Relaxed structures from a DFT study of an extra O atom in amorphous W36Si14N50

They can include metastable forms, forms that only their symmetry keeps from distorting, and reference structures, such as a clean host or a free molecule. Many lattices were held, and may come from another functional. Learned potentials proposed many of the starting structures, and made any amorphous part.

A cell of the glass with one added O atom (56 N, 1 O, 16 Si and 40 W atoms), relaxed in r2SCAN:
113
Lattice="11.1894 -0.1952 -0.0939 -0.1987 10.7981 0.0193 -0.0931 0.0174 11.0922" pbc="T T T"
W 8.97 2.691 0.042
N 2.629 7.912 0.048
N 5.087 2.033 0.057
Si 2.636 9.623 0.445
W 10.574 5.114 0.674
W 8.928 7.439 0.688
N 6.353 4.625 0.858
N 4.267 10.054 0.91
W 1.581 3.823 1.042
N 3.151 5.148 1.053
Si 5.978 2.998 1.251
N 10.739 3.091 1.276
N 9.709 9.145 1.282
Si 4.355 6.386 1.398
N 1.391 9.942 1.527
Si 8.777 10.583 1.471
N 7.492 2.19 1.592
W 1.778 6.584 1.94
N 10.62 6.763 1.892
N 7.469 6.947 2.014
N 7.245 10.031 2.193
W 0.155 8.848 2.253
W 5.336 10.178 2.481
W 9.176 2.907 2.584
N 9.473 0.772 2.797
N 5.293 3.544 2.809
N 1.924 3.105 2.924
W 6.424 5.448 2.872
W 3.507 4.49 3.039
W 9.068 6.059 3.08
W 0.255 4.42 3.24
N 5.342 0.977 3.3
N 8.071 4.302 3.338
W 7.476 0.973 3.537
N 2.043 7.639 3.732
W 7.143 8.363 3.845
N 4.977 8.971 3.905
W 4.027 6.865 3.974
N -0.061 9.35 4.144
N 5.993 6.733 4.331
N 10.74 5.724 4.418
N 10.158 3.069 4.516
W 5.45 2.566 4.629
W 9.317 10.309 4.619
Si 1.435 8.821 4.841
W 2.217 3.308 4.92
N 7.277 10.102 4.88
W 1.638 5.907 4.958
W 9.9 7.528 5.045
Si 10.707 1.522 5.145
N 6.481 4.241 5.233
N 2.681 9.938 5.194
N 1.2 1.53 5.28
W 8.148 3.203 5.262
N 3.754 1.825 5.378
W 7.467 6.119 5.526
Si 4.326 9.387 5.481
Si 3.854 4.974 5.713
Si 2.585 0.662 5.805
N 4.134 7.793 6.097
W 6.994 0.887 6.166
W 10.101 4.794 6.15
N 0.998 7.802 6.166
N 0.872 4.257 6.287
N 9.782 9.294 6.305
W 7.843 8.643 6.409
N 5.129 10.364 6.611
N 8.544 1.949 6.899
Si 5.401 6.984 7.06
W 9.863 0.385 7.206
W 3.793 2.789 7.213
W 5.832 4.372 7.203
N 5.828 2.169 7.301
W 0.921 2.372 7.333
N 8.063 5.002 7.302
N 2.45 0.868 7.526
N 10.754 6.153 7.58
W 2.57 7.509 7.605
W 10.65 8.126 7.649
N 6.24 8.309 8.016
N 8.747 7.723 8.131
Si 5.113 9.754 8.238
O 7.877 10.501 8.237
W 3.616 5.328 8.3
W 9.493 2.913 8.444
W 0.701 4.875 8.361
N 2.397 3.651 8.525
N 3.808 8.706 8.737
W 9.2 5.682 8.758
W 1.057 10.481 8.776
N 1.111 8.409 8.872
N 10.206 10.113 9.002
W 5.851 2.478 9.241
Si 7.438 7.859 9.229
N 5.567 0.218 9.349
N 5.417 4.544 9.345
N 7.653 2.538 9.391
W 2.39 1.872 9.515
Si 8.569 10.222 9.724
W 10.857 1.246 9.81
Si 3.769 7.423 9.921
N 7.563 6.364 10.061
N 2.857 -0.024 10.195
N 9.256 4.293 10.162
W 0.952 6.902 10.314
N 0.782 4.909 10.406
N 10.216 6.867 10.405
N 7.829 8.912 10.482
Si 6.114 5.565 10.556
Si 4.565 0.423 10.681
N 1.193 2.305 10.942
N 9.074 0.599 10.967
N 5.022 6.89 10.992

A cell of the glass with one added O atom (56 N, 1 O, 16 Si and 40 W atoms), relaxed in r2SCAN:
113
Lattice="10.8911 -0.09 -0.0372 -0.0895 11.0864 0.0678 -0.0329 0.0696 11.2169" pbc="T T T"
W 0.513 10.233 0.079
Si 3.918 3.725 0.178
W 0.977 4.432 0.384
W 8.344 6.259 0.518
N 1.342 0.994 0.577
Si 5.684 0.164 0.729
W 5.997 8.032 0.824
N 10.644 5.788 0.888
N 4.587 6.432 0.934
N 4.013 0.102 1.053
W 0.044 2.249 1.109
N 8.86 2.775 1.243
N 2.599 4.3 1.287
N 6.517 9.888 1.265
N 5.171 3.786 1.391
W 0.324 7.93 1.357
N 6.356 1.429 1.601
Si 9.574 4.465 1.673
W 8.51 9.599 1.664
W 6.18 5.536 1.765
N 9.234 7.681 1.825
N 1.994 7.517 1.901
N 0.038 9.948 2.084
Si 7.879 1.743 2.28
N 8.708 0.298 2.598
W 3.843 7.512 2.597
N 3.363 2.194 2.795
N 5.935 7.336 2.752
W 5.263 2.586 2.854
W 3.749 0.148 2.955
N 0.395 1.82 3.024
W 1.773 3.192 3.051
W 7.865 7.117 3.22
Si 0.457 0.042 3.297
N 3.74 9.229 3.293
N 7.318 2.628 3.62
Si 10.321 4.997 3.746
N 7.91 8.96 3.796
N 6.873 5.332 3.93
N 1.991 10.997 3.936
N 1.18 4.946 3.992
N 3.873 6.195 4
N 9.675 6.565 4.214
N 4.812 3.713 4.523
W 8.116 10.683 4.546
N 10.178 10.534 4.585
Si 7.796 3.881 4.686
Si 5.236 5.35 4.683
Si 5.491 11.035 4.661
N 0.903 8.358 4.828
W 9.749 8.467 4.813
N 9.471 4.165 4.976
W 2.211 6.765 5.056
N 2.275 2.624 5.236
W 2.562 9.497 5.196
N 5.198 1.361 5.694
Si 4.016 2.757 5.675
N 3.767 7.967 5.78
N 5.971 9.756 6.005
W 1.089 4.258 6.079
N 7.909 0.634 6.224
W 9.918 5.977 6.241
N 7.179 3.526 6.29
N 5.4 5.874 6.343
Si 6.707 1.889 6.506
N 2.631 5.445 6.54
N 1.068 10.501 6.567
W 9.841 10.723 6.563
W 1.398 1.612 6.825
W 5.585 7.916 6.828
Si 8.181 7.711 6.938
W 0.606 8.481 6.896
W 4.37 10.803 7.109
N 4.075 3.426 7.271
W 7.074 5.28 7.327
W 7.357 9.981 7.475
N 10.428 4.523 7.593
N 3.087 1.075 7.729
N 10.42 1.187 7.695
W 3.131 8.036 7.694
W 4.142 5.311 7.938
O 5.992 1.661 7.971
W 1.32 5.723 8.126
N 10.694 7.083 8.124
W 2.167 10.29 8.291
W 0.127 3.023 8.518
W 2.738 3.014 8.634
W 9.139 5.874 8.836
N 8.033 0.326 9.026
Si 9.771 0.427 9.198
N 2.742 6.757 9.228
W 9.999 8.867 9.212
W 5.101 9.386 9.215
Si 6.657 1.323 9.392
W 7.087 7.581 9.376
N 1.315 4.301 9.743
W 6.593 4.821 9.696
N 4.535 4.691 9.99
W 4.576 6.771 10.147
N 8.96 7.394 10.104
N 5.761 0.12 10.223
N 9.935 2.003 10.151
N 7.012 2.752 10.172
N 2.259 10.683 10.23
W 2.406 8.633 10.317
N 8.672 4.656 10.36
N 3.46 2.355 10.51
W 7.462 9.974 10.546
N 0.501 8.239 10.629
Si 8.584 2.965 10.717
N 4.257 8.746 11.005
N 9.366 9.986 11.123
Si 2.884 0.905 11.166

A cell of the glass after its guest was taken out (56 N, 16 Si and 40 W atoms), relaxed in r2SCAN:
112
Lattice="10.8911 -0.09 -0.0372 -0.0895 11.0864 0.0678 -0.0329 0.0696 11.2169" pbc="T T T"
W 0.506 10.231 0.085
Si 3.908 3.75 0.19
W 0.962 4.427 0.394
W 8.331 6.259 0.515
Si 5.688 0.233 0.627
N 1.326 1 0.582
W 5.992 8.063 0.822
N 10.63 5.785 0.906
N 4.581 6.47 0.94
N 4.034 0.125 1.037
W 0.023 2.247 1.118
N 8.83 2.767 1.199
N 6.507 9.942 1.194
N 2.584 4.311 1.298
N 5.162 3.818 1.396
W 0.318 7.929 1.372
N 6.342 1.46 1.571
W 8.489 9.617 1.636
Si 9.546 4.455 1.663
W 6.166 5.561 1.777
N 9.211 7.695 1.814
N 1.992 7.532 1.922
N 0.027 9.945 2.082
Si 7.865 1.751 2.258
N 8.691 0.307 2.581
W 3.841 7.525 2.624
N 3.366 2.201 2.8
N 5.934 7.361 2.755
W 5.27 2.608 2.854
W 3.801 0.173 2.957
N 0.394 1.81 3.031
W 1.773 3.18 3.057
W 7.861 7.127 3.224
Si 0.473 0.03 3.292
N 3.783 9.246 3.322
N 7.313 2.63 3.608
Si 10.3 4.976 3.747
N 7.909 8.977 3.785
N 2.018 10.977 3.895
N 1.166 4.922 3.994
N 6.862 5.336 3.95
N 3.873 6.168 3.998
N 9.676 6.559 4.21
W 8.118 10.7 4.541
N 4.848 3.674 4.568
N 10.182 10.523 4.573
Si 5.612 0.029 4.651
Si 7.774 3.855 4.713
Si 5.229 5.331 4.698
N 0.893 8.348 4.826
W 9.728 8.459 4.817
N 9.448 4.158 4.982
W 2.202 6.748 5.055
W 2.556 9.475 5.174
N 2.325 2.604 5.276
Si 4.071 2.741 5.753
N 3.752 7.945 5.781
N 5.247 1.346 5.91
N 5.97 9.753 5.987
W 1.1 4.242 6.084
N 7.946 0.616 6.242
W 9.95 5.969 6.244
N 7.187 3.504 6.345
N 5.383 5.864 6.359
N 2.633 5.419 6.55
W 9.851 10.723 6.546
N 1.076 10.494 6.554
W 1.439 1.59 6.838
Si 6.751 1.855 6.774
W 5.568 7.916 6.824
Si 8.158 7.668 6.922
W 0.597 8.476 6.894
W 4.342 10.75 7.081
N 4.147 3.4 7.349
W 7.058 5.254 7.327
W 7.356 9.973 7.459
N 10.427 4.506 7.591
N 10.446 1.174 7.68
W 3.108 8.021 7.692
N 3.118 1.036 7.78
W 4.131 5.325 7.964
W 1.313 5.708 8.135
N 10.689 7.078 8.123
W 2.136 10.268 8.316
W 0.14 3.01 8.509
W 2.746 2.997 8.661
W 9.134 5.864 8.83
N 8.063 0.311 8.977
Si 6.655 1.361 9.087
Si 9.792 0.424 9.184
N 2.719 6.757 9.242
W 10.014 8.863 9.222
W 5.094 9.4 9.187
W 7.098 7.589 9.365
W 6.593 4.824 9.693
N 1.305 4.288 9.751
N 7.003 2.748 10.019
N 4.537 4.715 10.003
N 5.78 0.194 10.105
N 9.93 1.996 10.136
W 4.57 6.803 10.143
N 8.963 7.387 10.103
W 2.405 8.635 10.328
N 2.247 10.686 10.25
N 8.657 4.649 10.359
N 3.447 2.372 10.534
W 7.456 10.011 10.49
N 0.501 8.235 10.648
Si 8.551 2.943 10.666
N 4.266 8.777 10.992
N 9.348 10.008 11.106
Si 2.872 0.915 11.181

A cell of the glass with one added O atom (56 N, 1 O, 16 Si and 40 W atoms), relaxed in r2SCAN:
113
Lattice="11.0828 0.0322 0.0077 0.0315 11.0505 0.2128 0.0073 0.2096 10.8461" pbc="T T T"
N 4.554 7.974 0.177
Si 1.692 0.344 0.404
N 4.114 4.097 0.364
N 9.264 6.5 0.405
Si 4.655 0.42 0.542
Si 1.61 5.992 0.531
N 3.227 10.551 0.801
N 9.938 1.856 0.876
W 8.5 3.377 0.939
W 3.969 6.109 0.932
Si 7.634 6.555 0.892
Si 7.301 9.565 0.854
N 7.141 1.774 0.972
N 1.903 1.994 0.997
N 5.729 10.206 1.238
W 5.89 3.408 1.428
N 8.687 10.408 1.401
N 10.136 4.42 1.543
N 10.476 8.287 1.645
N 0.507 10.72 1.71
N 4.65 1.639 1.806
W 0.482 3.095 1.808
N 7.429 8.073 1.8
N 7.454 5.067 1.856
W 4.225 9.019 1.933
W 3.09 3.244 1.959
N 2.822 7.496 2.006
W 10.586 6.297 2.279
W 8.26 1.082 2.475
W 1.197 8.699 2.546
Si 4.824 4.983 2.982
W 9.282 9.006 2.964
Si 0.167 0.284 3.115
Si 5.571 0.998 3.204
Si 8.28 5.709 3.29
N 0.317 1.97 3.393
N 6.62 2.388 3.352
W 2.337 5.994 3.384
N 6.926 10.852 3.497
N 9.674 10.842 3.714
N 3.116 2.664 3.828
N 4.683 8.58 3.78
N 0.531 5.323 3.928
W 6.919 8.761 3.887
N 1.312 10.244 4.064
N 4.49 0.228 4.347
N 7.165 6.678 4.283
W 1.331 3.347 4.39
N 1.889 7.918 4.353
N 8.476 4.464 4.473
W 4.984 6.726 4.528
W 8.138 2.552 4.747
W 3.05 9.505 4.723
N 3.221 5.62 5.141
W 0.073 8.832 5.191
W 10.226 5.213 5.325
W 8.309 10.604 5.342
W 3.53 1.76 5.44
W 8.804 7.691 5.465
N 9.375 1.386 5.718
N 6.887 1.01 5.789
N 6.45 9.494 5.923
W 7.121 5.235 5.973
N 10.608 7.097 5.956
Si 5.566 10.973 5.975
W 5.981 2.967 6.227
Si 1.293 1.689 6.337
N 0.721 4.312 6.335
N 5.745 6.677 6.421
N 3.495 8.99 6.459
N 4.045 3.279 6.7
W 10.276 2.839 6.832
W 4.174 5.334 6.763
W 10.626 11.04 6.922
N 4.424 0.416 6.963
N 0.839 9.572 7.002
Si 6.412 8.173 7.073
W 2.543 10.78 7.342
N 8.658 10.603 7.497
W 8.088 1.519 7.561
N 8.097 8.01 7.584
W 9.351 6.131 7.74
N 7.578 5.311 7.928
N 6.26 2.491 8
Si 3.639 8.206 7.986
N 3.286 6.551 8.102
W 4.07 1.871 8.332
W 1.083 4.074 8.277
N 5.323 8.418 8.357
N 10.047 4.306 8.485
O 5.117 4.931 8.717
Si 8.464 9.358 8.744
W 0.98 1.376 8.878
N 2.596 2.939 8.924
N 10.532 6.951 8.972
N 2.75 9.296 8.985
W 0.763 9.917 9.169
Si 6.588 5.267 9.327
W 3.224 4.967 9.424
N 8.521 0.977 9.58
W 9.767 2.617 9.589
N 9.894 9.477 9.711
N 5.049 1.34 9.906
W 6.939 2.134 9.854
Si 5.906 8.212 9.917
N 7.222 9.343 10.011
N 1.292 4.98 10.099
N 6.582 6.669 10.339
W 10.393 5.294 10.351
N 6.933 4.048 10.472
W 10.944 7.934 10.692
W 2.522 8.667 10.892
W 10.206 11.23 10.887

A cell of the glass after its guest was taken out (56 N, 16 Si and 40 W atoms), relaxed in r2SCAN:
112
Lattice="11.0828 0.0322 0.0077 0.0315 11.0505 0.2128 0.0073 0.2096 10.8461" pbc="T T T"
Si 1.693 0.346 0.394
N 4.22 4.005 0.352
N 9.232 6.474 0.367
Si 1.708 6.004 0.495
Si 4.669 0.421 0.563
W 4.12 6.113 0.833
N 3.234 10.572 0.807
N 9.935 1.873 0.861
W 8.484 3.368 0.917
Si 7.615 6.529 0.898
Si 7.306 9.546 0.874
N 7.138 1.775 0.976
N 1.901 1.992 1.02
N 5.736 10.197 1.249
N 8.692 10.403 1.406
W 5.892 3.423 1.467
N 10.144 4.409 1.459
N 10.475 8.264 1.623
N 0.502 10.728 1.7
N 4.663 1.636 1.834
W 0.52 3.11 1.82
N 7.446 8.06 1.825
N 7.47 5.04 1.877
N 2.862 7.465 1.944
W 4.205 9.031 1.942
W 3.116 3.254 1.958
W 10.615 6.25 2.193
W 8.255 1.079 2.477
W 1.198 8.695 2.534
W 9.299 9.002 2.949
Si 4.807 5.035 2.952
Si 0.165 0.291 3.104
Si 5.574 0.996 3.237
Si 8.302 5.71 3.299
W 2.316 6.001 3.333
N 0.322 1.981 3.391
N 6.618 2.388 3.39
N 6.932 10.852 3.506
N 9.677 10.84 3.712
N 3.113 2.665 3.825
N 4.687 8.603 3.78
N 0.518 5.313 3.911
W 6.928 8.751 3.908
N 1.309 10.248 4.051
N 7.189 6.678 4.294
N 1.893 7.911 4.323
N 4.488 0.229 4.38
W 1.333 3.36 4.398
N 8.505 4.466 4.488
W 5.002 6.757 4.516
W 3.037 9.507 4.724
W 8.146 2.559 4.754
N 3.257 5.641 5.093
W 0.059 8.832 5.166
W 3.52 1.769 5.446
W 10.237 5.221 5.37
W 8.304 10.612 5.352
W 8.811 7.704 5.521
N 9.379 1.385 5.72
N 6.889 1.012 5.808
N 10.645 7.104 5.893
N 6.445 9.511 5.941
W 7.12 5.245 5.987
Si 5.556 10.989 6.021
W 5.985 2.971 6.231
Si 1.279 1.684 6.319
N 0.727 4.327 6.373
N 5.752 6.687 6.412
N 3.492 8.977 6.461
N 4.035 3.292 6.634
W 4.193 5.33 6.712
W 10.283 2.846 6.839
W 10.629 11.037 6.927
N 4.417 0.462 7.009
N 0.85 9.581 6.964
Si 6.404 8.184 7.078
W 2.528 10.784 7.317
N 8.659 10.608 7.512
W 8.084 1.521 7.573
N 8.086 8.021 7.6
W 9.2 6.082 7.801
N 6.266 2.533 8.007
N 7.417 5.321 8.007
Si 3.639 8.178 7.983
N 3.4 6.481 8.104
W 1.044 4.082 8.341
W 4.083 1.966 8.39
N 9.997 4.291 8.44
N 5.319 8.42 8.362
Si 8.465 9.36 8.758
W 1.01 1.392 8.861
N 2.567 2.952 9.001
N 10.484 6.927 8.958
N 2.726 9.252 8.962
W 0.757 9.925 9.171
W 3.509 4.819 9.345
Si 6.222 5.22 9.34
N 8.519 0.977 9.577
W 9.746 2.632 9.584
N 9.896 9.475 9.722
N 5.047 1.341 9.92
W 6.942 2.148 9.855
Si 5.879 8.221 9.929
N 7.229 9.301 10.031
N 1.394 5.032 10.081
W 10.481 5.292 10.302
N 6.875 4.05 10.476
N 6.403 6.633 10.46
W 10.931 7.91 10.664
W 2.494 8.706 10.895
W 10.21 11.248 10.878
N 4.518 8.249 11
